Relaxed structures: P4/mbm V3B2(100) on Cmcm Sr3Sn2O7(100)

2 cells of V3B2(100) on 1 of Sr3Sn2O7(100), with [010] along [001]; the film is strained by +0.2% and −3.6% in the plane and +0.9% along its normal. The learned potential PET-MAD placed the film on the substrate, for up to three pairs of terminations. DFT then relaxed up to 6 Å on each side of the interface, with the rest of the substrate held and the rest of the film rigid, and the same atoms of each slab alone.

The interface (16 B, 28 O, 8 Sn, 12 Sr and 24 V atoms), relaxed in r2SCAN+rVV10:
88
Lattice="5.7091 0 0 0 5.7909 0 0 0 44.8" pbc="T T F"
O 1.438 1.78 6.656
O 4.27 4.007 6.656
Sr 4.271 1.554 6.877
Sr 1.43 4.234 6.878
O 5.701 0.005 8.4
O 2.845 5.782 8.414
Sn 1.426 1.437 8.655
Sn 4.282 4.35 8.655
O 0.005 2.9 8.965
O 2.86 2.887 8.973
O 1.421 1.052 10.675
Sr 4.281 1.466 10.685
Sr 1.431 4.325 10.684
O 4.282 4.738 10.674
O 0 2.896 12.395
O 2.854 2.896 12.395
Sn 1.427 1.442 12.691
Sn 4.282 4.349 12.691
O 0 0 12.933
O 2.854 0 12.933
Sr 4.282 1.51 14.506
Sr 1.427 4.281 14.506
O 1.427 1.758 14.717
O 4.282 4.033 14.717
O 4.282 1.137 16.889
O 1.427 4.654 16.889
Sr 1.427 1.386 17.1
Sr 4.282 4.405 17.1
O 0 2.896 18.673
O 2.854 2.896 18.673
Sn 4.282 1.453 18.915
Sn 1.427 4.338 18.915
O 0 0 19.211
O 2.854 0 19.211
Sr 4.324 4.313 20.831
O 4.196 1.833 20.886
Sr 1.473 1.379 21.049
O 1.412 3.998 21.02
O 3.125 5.603 22.554
Sn 4.246 1.469 22.852
O 5.361 3.137 22.98
O 0.128 0.333 23.189
Sn 1.415 4.29 23.159
O 2.691 2.471 23.575
Sr 4.183 4.444 24.556
Sr 1.438 1.228 25.439
O 3.854 0.727 26.046
O 4.968 3.643 26.698
V 4.082 2.12 27.405
V 4.09 5.205 27.499
B 1.988 2.193 28.207
B 1.97 5.152 28.229
V 0.358 3.671 28.384
V 0.3 0.773 28.64
V 3.174 0.765 29.4
V 3.133 3.665 29.377
B 4.81 2.246 29.687
B 4.816 5.081 29.699
V 1.304 2.22 30.378
V 1.3 5.108 30.389
B 3.539 2.223 31.015
B 3.537 5.104 31.018
V 5.188 0.768 31.395
V 5.189 3.662 31.399
V 2.341 0.768 32.222
V 2.333 3.662 32.213
B 0.677 2.213 32.609
B 0.677 5.113 32.612
V 4.171 2.214 33.252
V 4.171 5.11 33.252
B 1.947 2.216 33.878
B 1.947 5.112 33.878
V 0.285 0.768 34.278
V 0.285 3.663 34.278
V 3.16 0.768 35.067
V 3.16 3.663 35.067
B 4.804 2.216 35.522
B 4.804 5.111 35.522
V 1.311 2.213 36.076
V 1.311 5.109 36.076
B 3.491 2.214 36.748
B 3.491 5.109 36.748
V 5.148 0.768 37.192
V 5.148 3.663 37.192
V 2.242 0.767 37.889
V 2.242 3.662 37.889
B 0.732 2.214 38.139
B 0.732 5.11 38.139

The strained slab of P4/mbm V3B2(100) alone (16 B and 24 V atoms), relaxed in r2SCAN+rVV10:
40
Lattice="5.7091 0 0 0 5.7909 0 0 0 24" pbc="T T F"
V 3.953 2.188 6.679
V 4.246 5.1 6.704
B 1.915 2.2 7.395
B 1.94 5.089 7.377
V 0.286 0.748 7.684
V 0.283 3.646 7.685
V 3.166 0.743 8.463
V 3.166 3.65 8.464
B 4.792 2.196 8.853
B 4.812 5.093 8.87
V 1.284 2.197 9.528
V 1.287 5.091 9.528
B 3.518 2.196 10.149
B 3.522 5.092 10.149
V 5.175 0.75 10.543
V 5.175 3.643 10.543
V 2.328 0.75 11.353
V 2.328 3.643 11.353
B 0.668 2.196 11.749
B 0.669 5.092 11.75
V 4.163 2.196 12.39
V 4.163 5.091 12.39
B 1.939 2.197 13.016
B 1.939 5.093 13.016
V 0.277 0.749 13.417
V 0.277 3.644 13.417
V 3.152 0.749 14.206
V 3.152 3.644 14.206
B 4.796 2.197 14.661
B 4.796 5.092 14.661
V 1.302 2.195 15.215
V 1.302 5.09 15.215
B 3.482 2.195 15.886
B 3.482 5.09 15.886
V 5.14 0.749 16.33
V 5.14 3.645 16.33
V 2.234 0.748 17.027
V 2.234 3.643 17.027
B 0.723 2.196 17.277
B 0.723 5.091 17.277

The interface (16 B, 28 O, 8 Sn, 12 Sr and 24 V atoms), relaxed in r2SCAN+rVV10:
88
Lattice="5.7091 0 0 0 5.7909 0 0 0 44.8" pbc="T T F"
O 1.438 1.78 6.976
O 4.27 4.007 6.976
Sr 4.271 1.554 7.196
Sr 1.43 4.234 7.197
O 5.701 0.005 8.72
O 2.845 5.782 8.733
Sn 1.426 1.437 8.974
Sn 4.282 4.35 8.975
O 0.005 2.9 9.284
O 2.86 2.887 9.292
O 1.421 1.052 10.994
Sr 4.281 1.466 11.004
Sr 1.431 4.325 11.003
O 4.282 4.738 10.993
O 0 2.896 12.714
O 2.854 2.896 12.714
Sn 1.427 1.442 13.01
Sn 4.282 4.349 13.01
O 0 0 13.252
O 2.854 0 13.252
Sr 4.282 1.51 14.825
Sr 1.427 4.281 14.825
O 1.427 1.758 15.036
O 4.282 4.033 15.036
O 4.282 1.137 17.209
O 1.427 4.654 17.209
Sr 1.427 1.386 17.42
Sr 4.282 4.405 17.42
O 0 2.896 18.993
O 2.854 2.896 18.993
Sn 4.282 1.453 19.235
Sn 1.427 4.338 19.235
O 0 0 19.53
O 2.854 0 19.53
Sr 1.511 1.469 21.193
O 4.16 1.781 21.264
O 1.534 4.01 21.275
Sr 4.272 4.368 21.28
O 0.227 0.221 22.954
Sn 4.354 1.481 23.285
O 5.447 3.187 23.338
Sn 1.374 4.332 23.31
O 3.007 5.668 23.317
O 2.722 2.779 23.587
Sr 1.557 1.267 25.043
Sr 4.062 4.314 25.212
O 4.745 1.277 25.321
O 1.124 4.542 25.485
V 5.262 1.39 27.166
V 0.39 4.292 27.34
B 4.251 3.031 27.835
B 4.258 5.535 27.85
V 2.046 0.019 28.271
V 2.034 2.746 28.274
B 5.557 2.832 28.971
B 5.563 5.732 28.972
V 3.856 1.387 29.409
V 3.902 4.28 29.473
V 1.029 1.389 30.174
V 1.048 4.283 30.175
B 2.667 2.834 30.579
B 2.668 5.733 30.578
V 4.911 2.829 31.228
V 4.911 5.736 31.229
B 1.416 2.837 31.849
B 1.417 5.728 31.849
V 3.073 1.388 32.24
V 3.078 4.284 32.24
V 0.22 1.387 33.071
V 0.22 4.283 33.071
B 4.276 2.836 33.46
B 4.276 5.731 33.46
V 2.056 2.835 34.076
V 2.056 5.73 34.076
B 5.536 2.836 34.74
B 5.536 5.732 34.74
V 3.898 1.388 35.112
V 3.898 4.283 35.112
V 1.03 1.388 35.911
V 1.03 4.284 35.911
B 2.733 2.836 36.286
B 2.733 5.731 36.286
V 4.923 2.831 37.074
V 4.923 5.727 37.074
B 1.472 2.835 37.471
B 1.472 5.73 37.471
V 2.947 1.386 37.864
V 2.947 4.281 37.864

The strained slab of P4/mbm V3B2(100) alone (16 B and 24 V atoms), relaxed in r2SCAN+rVV10:
40
Lattice="5.7091 0 0 0 5.7909 0 0 0 24" pbc="T T F"
V 0.172 1.387 6.781
V 0.172 4.283 6.781
B 4.392 2.835 7.169
B 4.392 5.73 7.169
V 2.089 2.835 7.578
V 2.089 5.73 7.578
B 5.637 2.835 8.375
B 5.637 5.73 8.375
V 3.915 1.387 8.72
V 3.915 4.283 8.72
V 1.092 1.387 9.532
V 1.092 4.283 9.532
B 2.727 2.835 9.908
B 2.727 5.73 9.908
V 4.955 2.835 10.563
V 4.955 5.731 10.563
B 1.467 2.835 11.19
B 1.467 5.73 11.19
V 3.126 1.387 11.575
V 3.126 4.283 11.575
V 0.268 1.387 12.411
V 0.268 4.282 12.411
B 4.325 2.836 12.8
B 4.325 5.731 12.8
V 2.105 2.834 13.416
V 2.105 5.73 13.416
B 5.585 2.836 14.08
B 5.585 5.731 14.08
V 3.947 1.388 14.452
V 3.947 4.283 14.452
V 1.079 1.388 15.251
V 1.079 4.284 15.251
B 2.782 2.836 15.626
B 2.782 5.731 15.626
V 4.972 2.831 16.414
V 4.972 5.726 16.414
B 1.52 2.835 16.812
B 1.52 5.73 16.812
V 2.996 1.385 17.204
V 2.996 4.281 17.204

The interface (16 B, 28 O, 8 Sn, 12 Sr and 24 V atoms), relaxed in r2SCAN+rVV10:
88
Lattice="5.7091 0 0 0 5.7909 0 0 0 44.8" pbc="T T F"
O 1.438 1.78 6.867
O 4.27 4.007 6.867
Sr 4.271 1.554 7.088
Sr 1.43 4.234 7.089
O 5.701 0.005 8.611
O 2.845 5.782 8.625
Sn 1.426 1.437 8.866
Sn 4.282 4.35 8.866
O 0.005 2.9 9.176
O 2.86 2.887 9.184
O 1.421 1.052 10.885
Sr 4.281 1.466 10.896
Sr 1.431 4.325 10.895
O 4.282 4.738 10.885
O 0 2.896 12.606
O 2.854 2.896 12.606
Sn 1.427 1.442 12.902
Sn 4.282 4.349 12.902
O 0 0 13.144
O 2.854 0 13.144
Sr 4.282 1.51 14.717
Sr 1.427 4.281 14.717
O 1.427 1.758 14.928
O 4.282 4.033 14.928
O 4.282 1.137 17.1
O 1.427 4.654 17.1
Sr 1.427 1.386 17.311
Sr 4.282 4.405 17.311
O 0 2.896 18.884
O 2.854 2.896 18.884
Sn 4.282 1.453 19.126
Sn 1.427 4.338 19.126
O 0 0 19.422
O 2.854 0 19.422
O 4.369 1.811 21.134
Sr 4.345 4.334 21.107
Sr 1.426 1.423 21.178
O 1.293 3.998 21.162
O 3.011 5.64 22.784
O 0.078 0.122 23.102
Sn 4.236 1.451 23.151
O 2.647 2.659 23.227
Sn 1.433 4.312 23.182
O 5.543 2.984 23.46
Sr 4.203 4.439 24.921
Sr 1.373 1.364 25.085
O 1.734 4.62 25.105
O 3.934 1.244 25.356
V 4.21 1.341 27.235
B 5.706 2.804 27.358
B 5.704 5.688 27.385
V 4.206 4.24 27.79
V 1.311 4.248 28.285
V 1.2 1.352 28.365
B 2.938 2.741 28.74
B 2.938 5.749 28.738
V 5.106 2.8 29.452
V 5.104 5.689 29.462
B 1.639 2.793 29.987
B 1.639 5.7 29.989
V 3.273 1.351 30.448
V 3.278 4.246 30.456
V 0.433 1.351 31.239
V 0.465 4.246 31.238
B 4.486 2.8 31.652
B 4.485 5.692 31.655
V 2.259 2.799 32.267
V 2.259 5.693 32.267
B 0.046 2.799 32.92
B 0.046 5.694 32.92
V 4.101 1.35 33.306
V 4.101 4.246 33.306
V 1.248 1.35 34.118
V 1.248 4.246 34.118
B 2.897 2.799 34.516
B 2.897 5.694 34.516
V 5.131 2.796 35.138
V 5.131 5.692 35.138
B 1.603 2.797 35.819
B 1.603 5.692 35.819
V 3.244 1.349 36.191
V 3.244 4.244 36.191
V 0.403 1.348 36.983
V 0.403 4.243 36.983
B 4.51 2.797 37.254
B 4.51 5.692 37.254
V 2.46 2.792 37.954
V 2.46 5.688 37.954

The strained slab of P4/mbm V3B2(100) alone (16 B and 24 V atoms), relaxed in r2SCAN+rVV10:
40
Lattice="5.7091 0 0 0 5.7909 0 0 0 24" pbc="T T F"
B 0.031 2.806 6.691
B 0.031 5.701 6.691
V 4.226 1.358 6.966
V 4.226 4.254 6.966
V 1.291 1.358 7.641
V 1.291 4.254 7.641
B 2.957 2.806 8.097
B 2.957 5.701 8.097
V 5.122 2.806 8.77
V 5.122 5.701 8.77
B 1.65 2.806 9.32
B 1.65 5.701 9.32
V 3.279 1.358 9.782
V 3.279 4.254 9.782
V 0.458 1.358 10.56
V 0.458 4.254 10.56
B 4.496 2.806 10.976
B 4.496 5.701 10.976
V 2.268 2.806 11.602
V 2.268 5.701 11.602
B 0.056 2.806 12.243
B 0.056 5.702 12.243
V 4.111 1.358 12.63
V 4.111 4.253 12.63
V 1.258 1.358 13.442
V 1.258 4.253 13.442
B 2.907 2.806 13.84
B 2.907 5.702 13.84
V 5.141 2.804 14.462
V 5.141 5.699 14.462
B 1.613 2.804 15.142
B 1.613 5.7 15.142
V 3.254 1.356 15.515
V 3.254 4.252 15.515
V 0.413 1.355 16.307
V 0.413 4.251 16.307
B 4.521 2.804 16.578
B 4.521 5.7 16.578
V 2.47 2.8 17.277
V 2.47 5.695 17.277
